Relaxed structures: Pm-3m ScPd3(100) on Fm-3m ThO2(111)

5 cells of ScPd3(100) on 6 of ThO2(111), with [010] along [10-1]; the film is strained by +3.6% and −0.3% in the plane and −1.5% along its normal. The learned potential PET-MAD placed the film on the substrate, for up to three pairs of terminations. DFT then relaxed up to 6 Å on each side of the interface, with the rest of the substrate held and the rest of the film rigid, and the same atoms of each slab alone.

The interface (72 O, 45 Pd, 15 Sc and 36 Th atoms), relaxed in r2SCAN+rVV10:
168
Lattice="3.9524 0 0 0 20.5375 0 0 0 43.2" pbc="T T F"
O 3.948 0.001 6.954
O 1.972 3.424 6.954
O 3.948 6.847 6.954
O 1.972 10.27 6.954
O 3.948 13.693 6.954
O 1.972 17.116 6.954
Th 1.973 1.14 7.689
Th 3.95 4.563 7.689
Th 1.973 7.986 7.689
Th 3.95 11.409 7.689
Th 1.973 14.832 7.689
Th 3.95 18.255 7.689
O 3.951 2.284 8.53
O 1.975 5.707 8.53
O 3.951 9.13 8.53
O 1.975 12.553 8.53
O 3.951 15.976 8.53
O 1.975 19.399 8.53
O 1.976 1.141 10.041
O 0 4.563 10.041
O 1.976 7.986 10.041
O 0 11.409 10.041
O 1.976 14.832 10.041
O 0 18.255 10.041
Th 3.95 2.282 10.859
Th 1.974 5.705 10.859
Th 3.95 9.128 10.859
Th 1.974 12.55 10.859
Th 3.95 15.973 10.859
Th 1.974 19.396 10.859
O 0 0 11.675
O 1.976 3.423 11.675
O 0 6.846 11.675
O 1.976 10.269 11.675
O 0 13.692 11.675
O 1.976 17.115 11.675
O 0 2.282 13.289
O 1.976 5.705 13.289
O 0 9.128 13.289
O 1.976 12.551 13.289
O 0 15.974 13.289
O 1.976 19.396 13.289
Th 0 0 14.096
Th 1.976 3.423 14.096
Th 0 6.846 14.096
Th 1.976 10.269 14.096
Th 0 13.692 14.096
Th 1.976 17.115 14.096
O 1.976 1.141 14.902
O 0 4.564 14.902
O 1.976 7.987 14.902
O 0 11.41 14.902
O 1.976 14.833 14.902
O 0 18.256 14.902
O 0 0 16.516
O 1.976 3.423 16.516
O 0 6.846 16.516
O 1.976 10.269 16.516
O 0 13.692 16.516
O 1.976 17.115 16.516
Th 1.976 1.141 17.323
Th 0 4.564 17.323
Th 1.976 7.987 17.323
Th 0 11.41 17.323
Th 1.976 14.833 17.323
Th 0 18.256 17.323
O 0 2.282 18.13
O 1.976 5.705 18.13
O 0 9.128 18.13
O 1.976 12.551 18.13
O 0 15.974 18.13
O 1.976 19.396 18.13
O 1.957 1.136 19.706
O 3.943 4.591 19.714
O 0.006 18.237 19.737
O 1.988 8.001 19.768
O 0.005 11.417 19.798
O 1.983 14.809 19.77
Th 3.925 2.287 20.483
Th 1.986 5.704 20.532
Th 1.964 19.375 20.523
Th 0.01 9.13 20.592
Th 1.981 12.563 20.61
Th 0.018 15.98 20.59
O 3.925 0.005 21.292
O 1.935 3.437 21.285
O 0.029 6.822 21.398
O 1.989 10.26 21.444
O 3.951 13.725 21.449
O 2.011 17.093 21.365
O 3.889 2.332 22.813
O 1.903 19.362 22.881
O 2.012 5.626 22.952
O 0.05 9.046 23.011
O 1.948 12.587 23.031
O 0.074 16.122 23.053
Th 3.926 0.092 23.645
Th 1.869 3.365 23.676
Th 0.124 6.747 23.79
Th 2.008 17.21 23.84
Th 1.907 10.186 23.864
Th 0.053 13.69 23.864
O 1.941 1.159 24.281
O 2.197 7.824 24.613
O 3.755 11.399 24.62
O 3.836 4.267 24.721
O 2.252 14.98 24.721
O 3.728 18.623 24.797
Pd 1.155 1.209 26.471
Pd 1.035 5.546 26.592
Sc 3.331 3.424 26.689
Sc 2.798 7.583 26.705
Sc 3.238 11.519 26.698
Pd 1.038 13.522 26.724
Sc 2.909 15.469 26.722
Pd 1.084 17.501 26.669
Sc 3.147 19.504 26.719
Pd 1.087 9.566 26.756
Pd 3.146 1.23 28.427
Pd 1.183 3.282 28.473
Pd 3.036 5.379 28.51
Pd 1.121 19.729 28.496
Pd 1.009 7.421 28.578
Pd 3.052 9.488 28.61
Pd 1.123 11.532 28.626
Pd 3.059 13.554 28.6
Pd 1.045 15.594 28.6
Pd 3.036 17.632 28.562
Pd 1.129 1.246 30.466
Sc 3.099 3.278 30.495
Pd 1.077 5.323 30.491
Pd 1.081 9.446 30.532
Pd 1.095 13.573 30.541
Pd 1.071 17.693 30.514
Sc 3.081 19.748 30.509
Sc 3.038 7.385 30.552
Sc 3.075 11.512 30.577
Sc 3.052 15.623 30.565
Pd 3.067 1.242 32.432
Pd 1.089 3.295 32.43
Pd 3.067 5.349 32.432
Pd 1.089 7.403 32.43
Pd 3.067 9.457 32.432
Pd 1.089 11.51 32.43
Pd 3.067 13.564 32.432
Pd 1.089 15.618 32.43
Pd 3.067 17.672 32.432
Pd 1.089 19.725 32.43
Pd 1.091 1.243 34.356
Sc 3.068 3.297 34.434
Pd 1.091 5.35 34.356
Sc 3.068 7.404 34.434
Pd 1.091 9.458 34.356
Sc 3.068 11.512 34.434
Pd 1.091 13.565 34.356
Sc 3.068 15.619 34.434
Pd 1.091 17.673 34.356
Sc 3.068 19.727 34.434
Pd 3.067 1.242 36.248
Pd 1.09 3.296 36.241
Pd 3.067 5.35 36.248
Pd 1.09 7.404 36.241
Pd 3.067 9.457 36.248
Pd 1.09 11.511 36.241
Pd 3.067 13.565 36.248
Pd 1.09 15.619 36.241
Pd 3.067 17.672 36.248
Pd 1.09 19.726 36.241

The strained slab of Pm-3m ScPd3(100) alone (45 Pd and 15 Sc atoms), relaxed in r2SCAN+rVV10:
60
Lattice="3.9524 0 0 0 20.5375 0 0 0 23.04" pbc="T T F"
Pd 1.091 1.245 6.726
Pd 1.091 5.353 6.726
Pd 1.091 9.46 6.726
Pd 1.091 13.567 6.726
Pd 1.091 17.675 6.726
Sc 3.067 3.299 6.823
Sc 3.067 7.407 6.823
Sc 3.067 11.514 6.823
Sc 3.067 15.622 6.823
Sc 3.067 19.729 6.823
Pd 3.067 1.245 8.61
Pd 1.091 3.299 8.612
Pd 3.067 5.353 8.61
Pd 1.091 7.406 8.612
Pd 3.067 9.46 8.61
Pd 1.091 11.514 8.612
Pd 3.067 13.568 8.61
Pd 1.091 15.621 8.612
Pd 3.067 17.675 8.61
Pd 1.091 19.729 8.612
Pd 1.091 1.245 10.577
Sc 3.067 3.299 10.601
Pd 1.091 5.353 10.577
Sc 3.067 7.407 10.601
Pd 1.091 9.46 10.577
Sc 3.067 11.514 10.601
Pd 1.091 13.568 10.577
Sc 3.067 15.622 10.601
Pd 1.091 17.675 10.577
Sc 3.067 19.729 10.601
Pd 3.067 1.245 12.498
Pd 1.09 3.299 12.497
Pd 3.067 5.353 12.498
Pd 1.09 7.406 12.497
Pd 3.067 9.46 12.498
Pd 1.09 11.514 12.497
Pd 3.067 13.568 12.498
Pd 1.09 15.621 12.497
Pd 3.067 17.675 12.498
Pd 1.09 19.729 12.497
Pd 1.091 1.246 14.423
Pd 1.091 5.354 14.423
Pd 1.091 9.461 14.423
Pd 1.091 13.569 14.423
Pd 1.091 17.676 14.423
Sc 3.069 3.3 14.501
Sc 3.069 7.408 14.501
Sc 3.069 11.515 14.501
Sc 3.069 15.623 14.501
Sc 3.069 19.73 14.501
Pd 3.067 1.246 16.315
Pd 1.09 3.3 16.307
Pd 3.067 5.353 16.315
Pd 1.09 7.407 16.307
Pd 3.067 9.461 16.315
Pd 1.09 11.515 16.307
Pd 3.067 13.568 16.315
Pd 1.09 15.622 16.307
Pd 3.067 17.676 16.315
Pd 1.09 19.73 16.307

The interface (72 O, 45 Pd, 15 Sc and 36 Th atoms), relaxed in r2SCAN+rVV10:
168
Lattice="3.9524 0 0 0 20.5375 0 0 0 43.2" pbc="T T F"
O 3.948 0.001 6.973
O 1.972 3.424 6.973
O 3.948 6.847 6.973
O 1.972 10.27 6.973
O 3.948 13.693 6.973
O 1.972 17.116 6.973
Th 1.973 1.14 7.709
Th 3.95 4.563 7.709
Th 1.973 7.986 7.709
Th 3.95 11.409 7.709
Th 1.973 14.832 7.709
Th 3.95 18.255 7.709
O 3.951 2.284 8.549
O 1.975 5.707 8.549
O 3.951 9.13 8.549
O 1.975 12.553 8.549
O 3.951 15.976 8.549
O 1.975 19.399 8.549
O 1.976 1.141 10.06
O 0 4.563 10.06
O 1.976 7.986 10.06
O 0 11.409 10.06
O 1.976 14.832 10.06
O 0 18.255 10.06
Th 3.95 2.282 10.878
Th 1.974 5.705 10.878
Th 3.95 9.128 10.878
Th 1.974 12.55 10.878
Th 3.95 15.973 10.878
Th 1.974 19.396 10.878
O 0 0 11.694
O 1.976 3.423 11.694
O 0 6.846 11.694
O 1.976 10.269 11.694
O 0 13.692 11.694
O 1.976 17.115 11.694
O 0 2.282 13.308
O 1.976 5.705 13.308
O 0 9.128 13.308
O 1.976 12.551 13.308
O 0 15.974 13.308
O 1.976 19.396 13.308
Th 0 0 14.115
Th 1.976 3.423 14.115
Th 0 6.846 14.115
Th 1.976 10.269 14.115
Th 0 13.692 14.115
Th 1.976 17.115 14.115
O 1.976 1.141 14.922
O 0 4.564 14.922
O 1.976 7.987 14.922
O 0 11.41 14.922
O 1.976 14.833 14.922
O 0 18.256 14.922
O 0 0 16.535
O 1.976 3.423 16.535
O 0 6.846 16.535
O 1.976 10.269 16.535
O 0 13.692 16.535
O 1.976 17.115 16.535
Th 1.976 1.141 17.342
Th 0 4.564 17.342
Th 1.976 7.987 17.342
Th 0 11.41 17.342
Th 1.976 14.833 17.342
Th 0 18.256 17.342
O 0 2.282 18.149
O 1.976 5.705 18.149
O 0 9.128 18.149
O 1.976 12.551 18.149
O 0 15.974 18.149
O 1.976 19.396 18.149
O 1.979 1.138 19.765
O 3.951 4.563 19.764
O 1.976 7.988 19.765
O 0.002 11.414 19.764
O 1.973 14.834 19.767
O 3.952 18.252 19.768
Th 0.001 2.284 20.57
Th 1.972 5.706 20.574
Th 0.004 9.127 20.571
Th 1.975 12.552 20.57
Th 3.947 15.972 20.576
Th 1.98 19.394 20.571
O 1.976 3.422 21.387
O 3.945 6.846 21.389
O 1.986 10.274 21.384
O 3.949 13.694 21.394
O 1.969 17.111 21.4
O 0.009 20.534 21.389
O 0.005 2.273 22.95
O 0.018 9.13 22.948
O 1.956 5.712 22.954
O 1.973 12.557 22.959
O 3.934 15.973 22.968
O 1.99 19.392 22.954
Th 0.029 0.003 23.766
Th 1.963 3.422 23.775
Th 3.948 6.842 23.781
Th 2.003 10.264 23.767
Th 3.936 13.687 23.781
Th 1.969 17.117 23.786
O 1.997 1.14 24.517
O 3.911 4.564 24.482
O 2.004 7.999 24.514
O 0.006 11.405 24.527
O 1.935 14.832 24.547
O 0.013 18.265 24.531
Pd 0.857 18.886 26.545
Pd 2.74 0.474 26.584
Pd 0.836 2.524 26.619
Pd 2.944 4.62 26.573
Pd 2.765 8.7 26.569
Pd 0.822 10.818 26.583
Pd 2.827 12.806 26.642
Pd 0.906 14.878 26.551
Pd 0.881 6.65 26.683
Pd 2.869 16.897 26.699
Sc 0.814 0.482 28.498
Pd 2.822 2.552 28.513
Sc 0.892 4.566 28.506
Pd 2.857 6.629 28.543
Sc 0.825 8.714 28.493
Pd 2.774 10.708 28.5
Sc 0.859 12.805 28.522
Pd 2.91 14.846 28.498
Pd 2.791 19.019 28.488
Sc 0.888 16.926 28.555
Pd 2.821 0.489 30.442
Pd 0.852 2.53 30.448
Pd 2.824 8.695 30.448
Pd 0.836 10.754 30.443
Pd 2.834 12.798 30.436
Pd 0.884 14.858 30.441
Pd 2.841 16.918 30.435
Pd 0.842 18.97 30.439
Pd 2.839 4.587 30.455
Pd 0.865 6.643 30.455
Sc 0.855 0.481 32.356
Pd 2.831 2.538 32.381
Sc 0.855 4.589 32.356
Pd 2.831 6.645 32.381
Sc 0.855 8.696 32.356
Pd 2.831 10.753 32.381
Sc 0.855 12.804 32.356
Pd 2.831 14.86 32.381
Sc 0.855 16.911 32.356
Pd 2.831 18.968 32.381
Pd 2.831 0.483 34.346
Pd 0.854 2.534 34.346
Pd 2.831 4.59 34.346
Pd 0.854 6.642 34.346
Pd 2.831 8.698 34.346
Pd 0.854 10.749 34.346
Pd 2.831 12.805 34.346
Pd 0.854 14.857 34.346
Pd 2.831 16.913 34.346
Pd 0.854 18.964 34.346
Sc 0.856 0.483 36.214
Pd 2.826 2.534 36.231
Sc 0.856 4.59 36.214
Pd 2.826 6.641 36.231
Sc 0.856 8.698 36.214
Pd 2.826 10.749 36.231
Sc 0.856 12.806 36.214
Pd 2.826 14.856 36.231
Sc 0.856 16.913 36.214
Pd 2.826 18.964 36.231

The strained slab of Pm-3m ScPd3(100) alone (45 Pd and 15 Sc atoms), relaxed in r2SCAN+rVV10:
60
Lattice="3.9524 0 0 0 20.5375 0 0 0 23.04" pbc="T T F"
Pd 2.59 0.455 6.733
Pd 0.614 2.508 6.712
Pd 2.59 4.562 6.733
Pd 0.614 6.616 6.712
Pd 2.59 8.669 6.733
Pd 0.614 10.723 6.712
Pd 2.59 12.777 6.733
Pd 0.614 14.831 6.712
Pd 2.59 16.885 6.733
Pd 0.614 18.939 6.711
Sc 0.613 0.454 8.57
Pd 2.59 2.508 8.607
Sc 0.614 4.562 8.57
Pd 2.59 6.616 8.607
Sc 0.613 8.669 8.569
Pd 2.59 10.723 8.607
Sc 0.614 12.777 8.569
Pd 2.59 14.831 8.607
Sc 0.614 16.884 8.569
Pd 2.59 18.938 8.607
Pd 2.59 0.455 10.538
Pd 0.614 2.508 10.542
Pd 2.59 4.562 10.538
Pd 0.614 6.616 10.542
Pd 2.59 8.67 10.538
Pd 0.614 10.723 10.542
Pd 2.59 12.778 10.538
Pd 0.614 14.831 10.541
Pd 2.59 16.885 10.538
Pd 0.614 18.938 10.542
Sc 0.614 0.453 12.44
Sc 0.614 4.561 12.44
Sc 0.614 8.668 12.44
Sc 0.614 12.776 12.44
Sc 0.614 16.883 12.44
Pd 2.59 2.509 12.465
Pd 2.59 6.617 12.465
Pd 2.59 10.724 12.465
Pd 2.59 14.832 12.465
Pd 2.59 18.939 12.465
Pd 2.59 0.454 14.429
Pd 0.613 2.506 14.43
Pd 2.59 4.562 14.429
Pd 0.613 6.613 14.43
Pd 2.59 8.669 14.429
Pd 0.613 10.721 14.43
Pd 2.59 12.777 14.429
Pd 0.613 14.828 14.43
Pd 2.59 16.884 14.429
Pd 0.613 18.936 14.43
Sc 0.614 0.455 16.298
Pd 2.585 2.506 16.315
Sc 0.614 4.562 16.298
Pd 2.585 6.613 16.315
Sc 0.614 8.67 16.298
Pd 2.585 10.72 16.315
Sc 0.614 12.777 16.298
Pd 2.585 14.828 16.315
Sc 0.614 16.885 16.298
Pd 2.585 18.936 16.315
